Relaxed point defects in TaCu3S4 (P-43m)

Each is one defect in a periodic cell, named by the atoms that it adds and removes. Nearby atoms may have rearranged, and its site needn't be the most stable one. Unless it was free, the lattice is the bulk crystal's, which may come from another functional.

One S vacancy (Cu18S23Ta6, charge +2), loosely relaxed in r2SCAN:
47
Lattice="-5.4935 -5.4935 5.4935 -5.4935 5.4935 5.4935 -5.4935 0 -10.9871" pbc="T T T"
Cu -5.76 -0.301 -8.101
S -6.834 1.307 -6.835
Ta -10.962 0.039 -5.471
Cu -8.227 -0.026 -5.461
Cu -10.961 2.776 -5.483
Ta -10.928 -5.41 -5.442
Ta -5.472 0.026 -5.448
S -6.809 -1.298 -4.108
S -9.625 1.342 -4.135
Cu -10.958 -0.03 -2.734
Cu -5.45 0.046 -2.724
S -9.598 -1.294 -1.32
S -4.148 -1.331 -1.33
S -12.33 1.305 -1.344
S -6.802 1.35 -1.312
S -9.666 4.155 -1.319
Cu -13.59 -0.31 -0.281
Cu -8.231 -5.452 0.005
Cu -5.477 -2.753 0.017
Cu -10.95 -2.727 -0.048
Ta -10.941 0.026 0.019
Ta -5.485 -0.001 0.014
Cu -2.728 -0.022 -0.023
Cu -8.216 0.055 0.041
Cu -5.455 2.747 0.009
Cu -11.027 2.764 0.031
S -9.628 -4.113 1.332
S -12.307 -1.346 1.313
S -6.826 -1.33 1.346
S -4.139 1.32 1.35
S -6.829 4.164 1.329
S -9.656 1.379 1.355
Cu -10.981 0.023 2.751
Cu -5.508 -0.011 2.767
S -9.639 -1.316 4.15
S -6.834 -4.245 4.153
S -4.168 -1.338 4.165
S -12.309 1.343 4.163
S -6.798 1.362 4.182
S -4.25 4.182 4.158
Cu -5.774 -2.619 5.206
Ta -10.978 0.001 5.491
Cu -8.222 0.009 5.479
S -6.81 4.179 6.737
S -6.821 -1.342 6.813
S -9.642 1.32 6.839
Cu -11.015 -0.021 8.252

One S vacancy (Cu18S23Ta6, charge -2), loosely relaxed in r2SCAN:
47
Lattice="-5.4935 -5.4935 5.4935 -5.4935 5.4935 5.4935 -5.4935 0 -10.9871" pbc="T T T"
Ta -5.547 -0.091 -10.821
Cu -5.295 0.173 -8.293
S -9.545 -1.287 -6.892
S -6.702 1.369 -6.921
S -9.649 4.134 -6.717
Cu -10.3 -3.088 -5.761
Cu -8.205 0.107 -5.574
Ta -10.964 -0.097 -5.509
Ta -5.476 0.037 -5.49
S -6.856 -1.297 -4.2
S -9.669 1.323 -4.227
S -12.264 -1.342 -4.098
S -4.157 1.342 -4.108
Cu -10.968 0.053 -2.754
Cu -5.566 0.005 -2.744
S -4.248 -1.368 -1.385
S -12.264 1.458 -1.38
S -9.634 4.266 -1.402
S -9.701 -1.301 -1.302
S -6.869 1.337 -1.307
Cu -14.072 0.707 -0.268
Cu -2.77 -0.168 -0.078
Cu -5.502 -2.782 0.011
Ta -11.075 0.041 0.004
Cu -8.298 0 0.021
Ta -5.528 -0.026 -0.013
Cu -5.511 2.724 0.05
Cu -10.93 2.795 -0.031
Cu -11.016 -2.71 0.07
Cu -8.233 5.461 0.055
S -6.855 -1.36 1.327
S -9.687 1.34 1.343
S -4.161 1.271 1.301
S -12.335 -1.296 1.374
S -6.827 4.149 1.404
Cu -5.482 -0.04 2.724
Cu -10.973 -0.054 2.778
S -6.854 1.195 4.138
S -9.649 -1.354 4.224
S -12.316 1.29 4.203
S -6.84 -4.177 4.293
Cu -5.604 2.672 5.404
Cu -8.218 -0.051 5.595
Ta -10.985 -0.025 5.558
S -7.02 3.918 6.762
S -9.66 1.308 6.874
Cu -10.976 -0.004 8.358

One S vacancy (Cu18S23Ta6, charge +1, atomic moments summing to 0.6 μB), loosely relaxed in r2SCAN:
47
Lattice="-5.4935 -5.4935 5.4935 -5.4935 5.4935 5.4935 -5.4935 0 -10.9871" pbc="T T T"
Cu -5.746 -0.268 -8.096
S -6.833 1.32 -6.817
Ta -10.965 0.03 -5.474
Cu -8.229 -0.02 -5.459
Cu -10.956 2.751 -5.482
Ta -5.475 0.024 -5.446
S -6.815 -1.304 -4.104
S -9.62 1.344 -4.132
Cu -10.952 -0.022 -2.737
Cu -5.457 0.04 -2.721
S -9.597 -1.301 -1.323
S -4.157 -1.323 -1.322
S -12.311 1.319 -1.345
S -6.806 1.349 -1.314
S -9.669 4.156 -1.316
Cu -13.578 -0.28 -0.276
Cu -8.233 -5.458 0.001
Cu -10.944 -2.725 -0.027
Cu -5.488 -2.749 0.01
Ta -10.938 0.026 0.016
Cu -8.216 0.047 0.035
Ta -5.491 0.004 0.017
Cu -2.752 -0.011 0.002
Cu -11.019 2.763 0.038
Cu -5.458 2.753 -0.002
S -9.622 -4.119 1.342
S -12.302 -1.337 1.317
S -6.827 -1.328 1.347
S -4.15 1.33 1.35
S -6.83 4.163 1.317
S -9.642 1.376 1.358
Cu -10.967 0.02 2.748
Cu -5.512 -0.003 2.766
S -6.843 -4.219 4.143
S -4.204 4.157 4.141
S -9.632 -1.315 4.152
S -4.164 -1.333 4.158
S -12.311 1.339 4.155
S -6.807 1.365 4.176
Cu -5.743 -2.627 5.231
Ta -5.496 -5.492 5.483
Ta -10.981 0.002 5.484
Cu -8.226 0.02 5.483
S -6.824 -1.336 6.815
S -9.653 1.328 6.835
S -6.825 4.154 6.78
Cu -11.003 -0.026 8.227

One S vacancy (Cu18S23Ta6, charge -1, atomic moments summing to 0.6 μB), loosely relaxed in r2SCAN:
47
Lattice="-5.4935 -5.4935 5.4935 -5.4935 5.4935 5.4935 -5.4935 0 -10.9871" pbc="T T T"
Cu -5.55 -0.05 -8.245
S -9.553 -1.31 -6.883
S -6.789 1.366 -6.866
S -9.659 4.124 -6.785
Cu -10.31 -3.062 -5.66
Ta -10.96 -0.093 -5.504
Cu -8.213 0.05 -5.542
Ta -5.479 0.05 -5.499
Ta -11.012 5.423 -5.455
S -6.82 -1.296 -4.181
S -9.659 1.299 -4.191
S -12.247 -1.403 -4.143
S -4.167 1.371 -4.132
Cu -10.987 -0.004 -2.761
Cu -5.51 0.005 -2.741
S -12.269 1.446 -1.393
S -9.634 4.239 -1.361
S -9.707 -1.31 -1.299
S -4.19 -1.346 -1.337
S -6.857 1.319 -1.319
Cu -14.024 0.666 -0.198
Cu -8.231 -5.464 0.023
Cu -5.489 -2.773 0.012
Cu -2.765 -0.075 0.013
Ta -11.065 0.047 -0.004
Cu -8.293 -0.005 0.023
Ta -5.518 -0.018 0.001
Cu -5.504 2.723 0.011
Cu -10.951 2.8 -0.029
Cu -11.046 -2.7 0.057
S -6.848 -1.353 1.335
S -12.388 -1.248 1.337
S -9.689 1.345 1.333
S -4.172 1.301 1.328
S -6.839 4.153 1.339
Cu -5.495 -0.035 2.738
Cu -10.982 -0.048 2.751
S -6.819 -4.194 4.22
S -9.642 -1.351 4.192
S -6.832 1.241 4.174
S -12.299 1.319 4.169
Ta -10.979 -0.016 5.514
Cu -5.552 2.677 5.484
Cu -8.214 -0.059 5.574
S -9.651 1.302 6.855
S -6.906 4.05 6.867
Cu -10.988 -0.037 8.271

One Ta vacancy (Cu18S24Ta5, charge -5), loosely relaxed in r2SCAN:
47
Lattice="-5.4935 -5.4935 5.4935 -5.4935 5.4935 5.4935 -5.4935 0 -10.9871" pbc="T T T"
Cu -5.474 0.036 -9.134
S -6.832 1.395 -6.788
Ta -5.484 -0.014 -5.627
Cu -10.975 -3.49 -5.498
Cu -8.241 0.064 -5.525
Cu -10.981 3.616 -5.496
S -6.816 -1.333 -4.26
S -12.308 -1.257 -4.157
S -9.627 1.309 -4.151
S -4.155 1.254 -4.202
S -9.438 -3.908 -3.952
Cu -5.524 -0.062 -2.814
Cu -10.96 0.032 -2.743
S -14.926 -1.494 -1.524
S -4.218 -1.378 -1.425
S -6.844 1.289 -1.362
S -9.613 4.11 -1.36
S -9.695 -1.335 -1.296
S -12.254 1.347 -1.327
Cu -5.482 -2.768 -0.068
Ta -11.064 -0.021 0.043
Cu -8.254 -0.033 -0.004
Ta -5.439 -0.021 -0.048
Cu -14.588 0.056 -0.001
Cu -1.852 0.056 -0.008
Cu -10.914 2.728 -0.043
Cu -5.567 2.726 0.024
Cu -8.238 5.35 0.002
Cu -10.997 -2.769 0.07
S -6.804 -1.334 1.294
S -4.226 1.34 1.304
S -12.263 -1.389 1.433
S -9.654 1.29 1.353
S -6.866 4.096 1.353
S -1.533 -1.488 1.523
Cu -5.517 0.034 2.731
Cu -10.96 -0.063 2.815
S -7.015 -3.912 3.941
S -4.166 -1.251 4.141
S -6.849 1.308 4.137
S -12.32 1.251 4.209
S -9.666 -1.332 4.257
Ta -5.491 0.034 5.487
Cu -8.238 0.063 5.509
Ta -10.993 -0.016 5.635
S -9.636 1.398 6.779
Cu -10.974 0.038 9.12

One Ta vacancy (Cu18S24Ta5, charge -4, atomic moments summing to 0.9 μB), loosely relaxed in r2SCAN:
47
Lattice="-5.4935 -5.4935 5.4935 -5.4935 5.4935 5.4935 -5.4935 0 -10.9871" pbc="T T T"
S -6.975 -1.405 -9.459
Cu -5.362 -0.009 -8.789
S -6.855 1.376 -6.793
Ta -5.491 -0.027 -5.638
Cu -10.967 -3.035 -5.502
Cu -8.243 -0.02 -5.541
S -6.793 -1.389 -4.303
S -12.302 -1.362 -4.155
S -9.626 1.22 -4.159
S -4.175 1.227 -4.203
S -9.501 -3.847 -3.951
Cu -5.542 -0.111 -2.822
Cu -10.962 -0.044 -2.74
S -9.61 4.158 -1.452
S -4.227 -1.394 -1.42
S -12.235 1.313 -1.352
S -6.833 1.282 -1.352
S -9.682 -1.358 -1.284
Cu -5.485 -2.787 -0.069
Cu -14.977 0.27 -0.132
Cu -10.884 2.711 -0.124
Ta -11.05 -0.034 0.038
Cu -8.244 -0.037 -0.007
Ta -5.439 -0.036 -0.042
Cu -8.245 5.366 -0.011
Cu -10.997 -2.783 0.069
Cu -1.458 0.284 0.132
Cu -5.6 2.713 0.105
S -6.807 -1.358 1.281
S -9.647 1.286 1.338
S -4.248 1.313 1.341
S -12.251 -1.395 1.427
S -6.888 4.146 1.43
Cu -5.52 -0.04 2.735
Cu -10.932 -0.103 2.818
S -6.961 -3.838 3.947
S -4.171 -1.354 4.146
S -12.304 1.226 4.199
S -6.854 1.224 4.156
S -9.685 -1.384 4.299
Cu -8.238 -0.019 5.54
Ta -5.492 -0.039 5.491
Cu -5.488 3.684 5.484
Ta -10.996 -0.03 5.636
S -9.633 1.368 6.796
Cu -11.073 0.025 8.781
S -9.488 -1.404 9.442

One interstitial S atom (Cu18S25Ta6, charge -2), loosely relaxed in r2SCAN:
49
Lattice="-5.4935 -5.4935 5.4935 -5.4935 5.4935 5.4935 -5.4935 0 -10.9871" pbc="T T T"
Cu -5.494 -0.49 -8.084
S -6.768 1.103 -6.719
Ta -10.83 -0.139 -5.633
Cu -7.237 -2.62 -5.436
Ta -5.322 -0.121 -5.389
Ta -10.907 5.432 -5.358
Cu -8.064 -0.054 -5.119
S -9.282 -2.031 -4.701
S -9.693 1.381 -4.193
S -9.459 -4.836 -3.782
S -6.47 -1.221 -3.766
Cu -11.061 0.075 -2.839
Cu -5.056 0.233 -2.7
S -9.687 -1.249 -1.445
S -6.676 1.428 -1.44
S -12.505 1.199 -1.349
S -4.011 -1.255 -1.234
S -9.54 3.954 -1.139
Cu -8.224 0.087 -0.205
Cu -10.868 -2.795 -0.124
Cu -5.4 2.82 -0.078
Cu -5.463 -2.689 -0.019
Ta -10.966 0.047 -0.041
Ta -5.457 0.075 -0.028
Cu -13.669 -0.307 0.082
Cu -2.701 0.05 0.17
S -6.942 -1.254 1.131
S -9.416 -4.087 1.189
S -12.107 -1.447 1.317
S -9.576 1.288 1.266
S -4.2 1.456 1.323
S -6.731 4.193 1.292
Cu -5.846 0.23 2.627
Cu -10.803 -0.04 2.707
S -4.458 -1.232 3.454
S -12.187 1.335 4.089
S -6.799 -4.263 4.177
S -9.518 -1.275 4.163
S -6.885 1.425 4.182
S -4.182 4.093 4.178
Cu -5.242 -2.884 4.833
Cu -13.606 -0.02 5.366
Ta -10.883 0.042 5.476
Cu -8.151 0.13 5.541
Cu -5.533 2.686 5.479
S -6.859 -1.236 6.746
S -9.642 1.4 6.842
S -6.876 4.052 6.842
Cu -10.93 -0.024 8.271

One interstitial S atom (Cu18S25Ta6, charge -1, atomic moments summing to 0.8 μB), loosely relaxed in r2SCAN:
49
Lattice="-5.4935 -5.4935 5.4935 -5.4935 5.4935 5.4935 -5.4935 0 -10.9871" pbc="T T T"
Cu -5.502 -0.354 -8.102
S -6.772 1.155 -6.743
Cu -7.133 -2.648 -5.453
Ta -5.357 -0.097 -5.407
Cu -8.156 -0.145 -5.271
S -9.245 -2.326 -4.698
S -9.677 1.295 -4.204
S -9.405 -4.768 -3.785
S -6.568 -1.186 -3.811
Cu -11.037 -0.024 -2.823
Cu -5.132 0.217 -2.701
S -9.639 -1.276 -1.412
S -12.466 1.162 -1.374
S -6.714 1.412 -1.409
S -4.031 -1.268 -1.272
S -9.568 4.011 -1.186
Cu -10.864 -2.79 -0.11
Cu -8.201 0.049 -0.121
Cu -5.424 2.813 -0.068
Cu -5.455 -2.697 -0.019
Ta -10.942 0.033 -0.033
Ta -5.443 0.071 -0.03
Cu -13.661 -0.298 0.072
Ta -16.387 0.001 0.109
Cu -2.692 0.066 0.086
S -9.46 -4.096 1.219
S -6.856 -1.256 1.222
S -12.114 -1.441 1.32
S -9.578 1.289 1.278
S -4.162 1.458 1.299
S -6.766 4.189 1.286
Cu -5.728 0.269 2.635
Cu -10.824 -0.03 2.712
S -4.306 -1.108 3.625
S -6.8 -4.238 4.126
S -12.211 1.347 4.089
S -9.545 -1.277 4.168
S -6.872 1.413 4.208
S -4.188 4.108 4.188
Cu -5.259 -2.866 4.812
Ta -5.443 -0.08 5.386
Cu -13.644 0.008 5.37
Ta -10.916 0.042 5.477
Cu -5.518 2.715 5.512
Cu -8.194 0.098 5.554
S -6.874 -1.284 6.75
S -9.649 1.389 6.848
S -6.849 4.127 6.823
Cu -10.95 -0.036 8.261

One interstitial Cu atom (Cu19S24Ta6, charge +1), loosely relaxed in r2SCAN:
49
Lattice="-5.4935 -5.4935 5.4935 -5.4935 5.4935 5.4935 -5.4935 0 -10.9871" pbc="T T T"
Cu -5.486 -0.053 -8.22
S -6.823 1.275 -6.81
Ta -10.954 -5.463 -5.485
Cu -10.966 -2.715 -5.512
Ta -5.518 -0.067 -5.466
Cu -8.256 -0.037 -5.498
Cu -10.948 2.772 -5.501
S -9.644 1.314 -4.161
S -4.171 1.276 -4.164
S -12.293 4.178 -4.178
S -9.622 -4.128 -4.103
S -6.877 -1.393 -4.099
Cu -10.956 -0.066 -2.766
Cu -5.468 -0.039 -2.728
S -6.877 -4.125 -1.364
S -9.635 -1.39 -1.362
S -12.291 1.286 -1.379
S -15.126 -1.286 -1.336
S -4.111 -1.313 -1.32
S -6.814 1.317 -1.342
S -9.68 4.106 -1.308
Cu -10.965 -2.806 -0.021
Cu -5.458 -2.724 -0.017
Ta -10.967 -0.053 -0.028
Cu -8.223 -0.056 -0.045
Cu -13.686 0.016 0.01
Ta -5.468 0.017 0.006
Cu -2.717 0.046 0.008
Cu -11.017 2.668 0.018
Cu -5.482 2.769 -0.021
Cu -8.264 5.452 -0.007
S -12.308 -1.388 1.306
S -6.804 -1.327 1.329
S -9.619 1.278 1.297
S -4.15 1.372 1.33
S -6.816 4.181 1.32
Cu -12.831 1.809 1.847
Cu -11.008 -0.009 2.7
Cu -5.511 0.05 2.741
S -9.663 -1.287 4.143
S -4.177 -1.304 4.13
S -6.794 -4.135 4.173
S -6.827 1.383 4.158
Ta -11.001 0.026 5.471
Cu -8.251 0.045 5.478
Ta -5.508 0.023 5.479
S -6.842 -1.329 6.8
S -9.668 1.352 6.804
Cu -10.988 0.024 8.235

One interstitial Ta atom (Cu18S24Ta7, charge +5), loosely relaxed in r2SCAN:
49
Lattice="-5.4935 -5.4935 5.4935 -5.4935 5.4935 5.4935 -5.4935 0 -10.9871" pbc="T T T"
Cu -5.56 -0.107 -8.187
S -6.849 1.256 -6.796
Ta -10.978 -5.458 -5.495
Ta -5.53 -0.071 -5.468
Cu -8.315 0.017 -5.524
S -4.203 1.263 -4.156
S -9.677 1.353 -4.171
S -9.59 -4.1 -4.096
S -6.911 -1.434 -4.083
Cu -11.017 -0.004 -2.813
Ta -8.233 -2.796 -2.748
Cu -5.451 -0.005 -2.691
S -6.896 -4.1 -1.389
S -9.565 -1.435 -1.415
S -12.279 1.26 -1.359
S -4.118 -1.31 -1.295
S -6.8 1.354 -1.337
S -9.663 4.129 -1.313
Cu -13.678 -0.112 -0.116
Cu -10.916 2.648 -0.082
Ta -10.955 -0.072 -0.038
Cu -8.178 0.026 0.007
Ta -5.459 0.045 0.029
Cu -2.727 0.07 0.027
Cu -5.462 2.794 0.005
Cu -11.072 -2.847 0.06
Cu -5.421 -2.681 0.09
Cu -8.295 5.373 0.11
S -12.313 -1.366 1.303
S -1.322 -1.294 1.305
S -9.642 1.258 1.289
S -4.142 1.402 1.342
S -6.793 4.181 1.347
S -6.808 -1.288 1.364
Cu -10.92 -0.106 2.689
Cu -5.504 0.098 2.748
S -4.197 -1.294 4.121
S -6.852 1.402 4.148
S -6.819 -4.142 4.182
S -9.655 -1.284 4.181
Cu -5.552 -2.684 5.425
Ta -10.999 0.031 5.495
Ta -5.536 0.044 5.461
Cu -8.26 0.069 5.467
Cu -5.511 2.795 5.468
S -6.867 -1.313 6.794
S -9.667 1.34 6.815
Cu -11.01 0.04 8.243
S -9.694 -1.294 9.629

One interstitial Ta atom (Cu18S24Ta7, charge +3), loosely relaxed in r2SCAN:
49
Lattice="-5.4935 -5.4935 5.4935 -5.4935 5.4935 5.4935 -5.4935 0 -10.9871" pbc="T T T"
S -6.817 -1.27 -9.613
Cu -5.495 0.045 -8.226
S -6.847 1.317 -6.789
Cu -8.268 -0.029 -5.494
Ta -5.522 -0.025 -5.467
S -9.591 -4.111 -4.15
S -6.863 -1.417 -4.119
S -12.309 -1.328 -4.142
S -9.65 1.332 -4.149
S -4.2 1.319 -4.147
Cu -10.77 -0.209 -2.833
Cu -5.476 -0.043 -2.714
S -9.582 -1.456 -1.404
S -9.621 4.243 -1.374
S -4.111 -1.29 -1.291
S -6.832 1.319 -1.341
S -12.422 1.411 -1.139
Cu -13.778 -0.197 -0.195
Cu -8.13 -0.233 -0.22
Cu -10.805 2.755 -0.191
Cu -10.849 -2.848 -0.148
Ta -10.92 -0.079 -0.065
Cu -8.263 -5.442 -0.003
Cu -5.449 -2.712 -0.004
Ta -5.472 0.035 0.034
Cu -2.74 0.075 0.068
Cu -5.555 2.771 0.063
S -6.826 -1.331 1.331
S -6.883 4.234 1.338
S -12.432 -1.139 1.436
S -9.855 1.418 1.434
S -4.188 1.39 1.376
Ta -12.476 1.459 1.483
Cu -10.808 -0.191 2.787
Cu -5.541 0.045 2.753
S -4.186 -1.295 4.136
S -12.329 1.38 4.098
S -4.282 4.132 4.105
S -6.838 -4.114 4.205
S -6.879 1.365 4.179
S -9.621 -1.369 4.274
Ta -5.511 -5.466 5.494
Cu -5.485 -2.706 5.461
Ta -10.994 0.024 5.515
Ta -5.522 0.034 5.482
Cu -5.554 2.765 5.532
Cu -8.253 0.045 5.555
S -9.69 1.367 6.841
Cu -11.065 0.07 8.246

One interstitial Ta atom (Cu18S24Ta7, charge +4, atomic moments summing to 0.7 μB), loosely relaxed in r2SCAN:
49
Lattice="-5.4935 -5.4935 5.4935 -5.4935 5.4935 5.4935 -5.4935 0 -10.9871" pbc="T T T"
Cu -5.535 -0.077 -8.209
S -6.84 1.272 -6.813
Ta -5.532 -0.072 -5.486
Cu -8.308 0.025 -5.531
S -4.212 1.255 -4.157
S -9.674 1.35 -4.17
S -9.584 -4.109 -4.141
S -6.9 -1.432 -4.129
Cu -11.01 -0.012 -2.803
Ta -8.235 -2.791 -2.749
Cu -5.463 -0.018 -2.696
S -9.576 -1.428 -1.375
S -12.274 1.254 -1.351
S -6.898 -4.106 -1.345
S -4.122 -1.314 -1.297
S -6.801 1.351 -1.335
S -9.656 4.137 -1.332
Cu -13.679 -0.11 -0.102
Cu -10.909 2.652 -0.086
Ta -10.955 -0.074 -0.02
Cu -8.184 0.035 0.02
Ta -5.46 0.041 0.026
Cu -2.729 0.067 0.014
Cu -5.463 2.793 0
Cu -11.071 -2.844 0.06
Cu -5.417 -2.686 0.097
Cu -8.295 5.377 0.104
S -12.323 -1.367 1.315
S -1.318 -1.28 1.303
S -9.654 1.272 1.307
S -4.142 1.399 1.338
S -6.802 4.168 1.348
S -6.81 -1.292 1.36
Cu -10.959 -0.078 2.704
Cu -5.501 0.084 2.746
S -4.192 -1.297 4.125
S -6.821 -4.142 4.162
S -9.665 -1.27 4.177
S -6.847 1.399 4.15
Cu -5.554 -2.686 5.42
Ta -5.482 -5.456 5.475
Ta -11.001 0.032 5.511
Ta -5.531 0.041 5.464
Cu -8.259 0.065 5.473
Cu -5.507 2.795 5.478
S -6.864 -1.315 6.795
S -9.663 1.334 6.834
Cu -11.008 0.016 8.245
S -9.681 -1.309 9.629

One interstitial Ta atom (Cu18S24Ta7, charge +2, atomic moments summing to 0.7 μB), loosely relaxed in r2SCAN:
49
Lattice="-5.4935 -5.4935 5.4935 -5.4935 5.4935 5.4935 -5.4935 0 -10.9871" pbc="T T T"
S -6.8 -1.271 -9.613
Cu -5.502 0.071 -8.224
S -6.857 1.325 -6.788
Ta -10.977 -5.468 -5.493
Cu -8.262 -0.043 -5.484
Ta -5.53 -0.025 -5.465
S -9.629 -4.083 -4.141
S -6.828 -1.43 -4.122
S -12.321 -1.317 -4.134
S -9.644 1.323 -4.144
S -4.194 1.327 -4.149
Cu -10.799 -0.186 -2.812
Cu -5.479 -0.038 -2.719
S -9.592 -1.46 -1.402
S -9.629 4.256 -1.379
S -4.105 -1.283 -1.294
S -6.833 1.322 -1.34
S -12.392 1.401 -1.185
Cu -13.751 -0.235 -0.235
Cu -8.14 -0.222 -0.214
Cu -10.796 2.749 -0.2
Cu -10.876 -2.838 -0.128
Cu -8.264 -5.431 -0.016
Cu -5.447 -2.71 -0.002
Ta -10.925 -0.065 -0.047
Ta -5.469 0.037 0.031
Cu -2.727 0.068 0.069
Cu -5.551 2.768 0.064
S -6.826 -1.326 1.33
S -6.892 4.223 1.329
S -12.407 -1.204 1.413
S -9.851 1.427 1.446
S -4.177 1.388 1.38
Ta -12.513 1.464 1.491
Cu -10.816 -0.209 2.781
Cu -5.538 0.043 2.754
S -4.189 -1.293 4.142
S -12.313 1.401 4.111
S -4.282 4.121 4.094
S -6.828 -4.117 4.208
S -6.875 1.366 4.18
S -9.624 -1.364 4.28
Cu -5.496 -2.697 5.476
Ta -11.009 0.026 5.504
Ta -5.523 0.034 5.49
Cu -5.542 2.762 5.532
Cu -8.255 0.049 5.564
S -9.697 1.364 6.845
Cu -11.074 0.046 8.24

S in place of one Cu atom (Cu17S25Ta6, charge +1), loosely relaxed in r2SCAN:
48
Lattice="-5.4935 -5.4935 5.4935 -5.4935 5.4935 5.4935 -5.4935 0 -10.9871" pbc="T T T"
Cu -5.56 0.073 -8.264
S -6.815 1.395 -6.801
Cu -8.241 0.024 -5.534
Ta -5.497 -0.001 -5.51
S -9.648 1.416 -4.256
S -6.85 -1.338 -4.212
S -4.092 1.261 -4.168
S -9.818 -4.062 -4.137
S -12.291 -1.254 -4.119
Cu -5.508 -0.044 -2.764
Cu -10.908 0.149 -2.774
S -12.239 1.482 -1.499
S -9.709 -1.239 -1.379
S -6.838 1.318 -1.359
S -9.669 4.214 -1.416
S -4.183 -1.336 -1.327
Cu -10.768 -2.779 -0.069
Ta -11.169 0.045 -0.05
Cu -10.974 2.77 -0.135
Cu -5.531 -2.759 -0.021
Cu -8.326 0.015 -0.026
Ta -5.54 -0.013 -0.009
Cu -2.79 0.023 -0.004
Cu -5.476 2.738 -0.026
S -13.304 -0.772 0.778
S -9.714 1.376 1.228
S -6.898 -1.337 1.306
S -1.369 -1.289 1.314
S -4.213 1.327 1.329
S -6.869 4.134 1.271
S -11.737 -1.703 1.71
Cu -5.582 0.003 2.721
Cu -10.724 0.065 2.782
S -4.211 -1.296 4.127
S -12.285 1.302 4.092
S -6.9 1.338 4.142
S -4.353 4.158 4.07
S -6.893 -4.133 4.166
S -9.552 -1.319 4.232
Cu -13.727 -0.021 5.406
Cu -5.581 2.786 5.422
Ta -5.528 -5.451 5.47
Cu -5.535 -2.691 5.479
Ta -10.996 -0.011 5.488
Ta -5.512 0.051 5.465
Cu -8.235 0.05 5.587
S -9.723 1.348 6.849
Cu -11.1 0.017 8.212

S in place of one Ta atom (Cu18S25Ta5, charge -1), loosely relaxed in r2SCAN:
48
Lattice="-5.4935 -5.4935 5.4935 -5.4935 5.4935 5.4935 -5.4935 0 -10.9871" pbc="T T T"
Cu -5.538 -0.002 -8.612
S -9.467 3.975 -6.975
S -6.853 1.328 -6.9
Cu -8.264 0.049 -5.554
Ta -5.51 -0.002 -5.594
S -6.827 -1.313 -4.225
S -9.682 1.346 -4.184
S -4.193 1.322 -4.237
S -9.519 -3.989 -3.983
Cu -11.044 0.012 -2.756
Cu -5.484 -0.04 -2.803
S -4.125 -1.336 -1.369
S -9.66 4.144 -1.388
S -9.704 -1.314 -1.334
S -12.371 1.314 -1.331
S -6.798 1.314 -1.343
Cu -10.977 2.741 -0.057
Cu -11.065 -2.744 -0.046
Cu -5.441 -2.742 -0.027
Cu -14.103 0 0.025
Ta -11.058 -0.006 0.007
Cu -8.248 -0.022 -0.021
Ta -5.434 -0.005 -0.026
Cu -2.386 -0.007 -0.008
Cu -8.251 5.443 -0.028
Cu -5.515 2.743 0.058
S -12.365 -1.344 1.337
S -6.789 -1.32 1.308
S -9.684 1.305 1.323
S -4.125 1.317 1.32
S -6.84 4.155 1.385
Cu -5.451 -0.007 2.743
Cu -11.001 -0.049 2.777
S -6.993 -4.002 3.983
S -4.187 -1.366 4.184
S -9.667 -1.327 4.216
S -12.301 1.31 4.195
S -6.81 1.341 4.165
Cu -5.534 -3.134 5.513
Cu -8.242 0.031 5.519
Ta -5.505 -0.014 5.491
Cu -5.497 3.084 5.493
S -5.502 5.454 5.486
Ta -10.991 -0.003 5.575
S -6.832 -1.348 6.815
S -9.648 1.337 6.87
S -7.018 3.971 6.984
Cu -10.947 0 8.601

S in place of one Ta atom (Cu18S25Ta5, charge -3), loosely relaxed in r2SCAN:
48
Lattice="-5.4935 -5.4935 5.4935 -5.4935 5.4935 5.4935 -5.4935 0 -10.9871" pbc="T T T"
S -7.009 -1.447 -9.377
Cu -5.518 0.035 -8.558
S -6.833 1.386 -6.868
S -9.66 -1.285 -6.816
Ta -5.513 -0.011 -5.622
Cu -8.264 0.079 -5.564
Cu -10.961 -2.924 -5.455
Cu -10.652 3.232 -5.107
S -6.861 -1.331 -4.287
S -4.168 1.25 -4.223
S -9.649 1.375 -4.16
S -9.579 -4.063 -4.077
S -12.288 -1.292 -4.14
Cu -5.519 -0.123 -2.835
Cu -11.011 0.065 -2.741
S -4.275 -1.478 -1.438
S -14.868 -1.443 -1.446
S -6.811 1.25 -1.391
S -9.677 4.126 -1.422
S -9.713 -1.32 -1.331
S -12.347 1.336 -1.318
Ta -5.439 -0.073 -0.07
Cu -10.967 2.734 -0.069
Cu -5.513 2.678 -0.063
Cu -8.266 5.334 -0.055
Cu -11.021 -2.754 0.03
Cu -5.536 -2.817 -0.013
Cu -14.004 0.029 0.026
Ta -11.064 -0.011 0.021
Cu -8.254 -0.033 -0.035
Cu -2.191 0.465 0.414
S -6.905 4.002 1.234
S -6.818 -1.345 1.286
S -9.677 1.302 1.327
S -4.155 1.304 1.287
S -12.325 -1.36 1.385
Cu -5.49 -0.041 2.711
Cu -10.982 -0.058 2.791
S -6.946 -3.789 4.05
S -6.893 1.213 4.102
S -9.667 -1.34 4.215
S -12.334 1.235 4.196
S -6.275 4.736 4.703
Cu -8.264 -0.011 5.539
Ta -5.518 0.038 5.476
Ta -11.024 -0.07 5.598
S -9.674 1.325 6.875
Cu -10.534 0.5 8.853
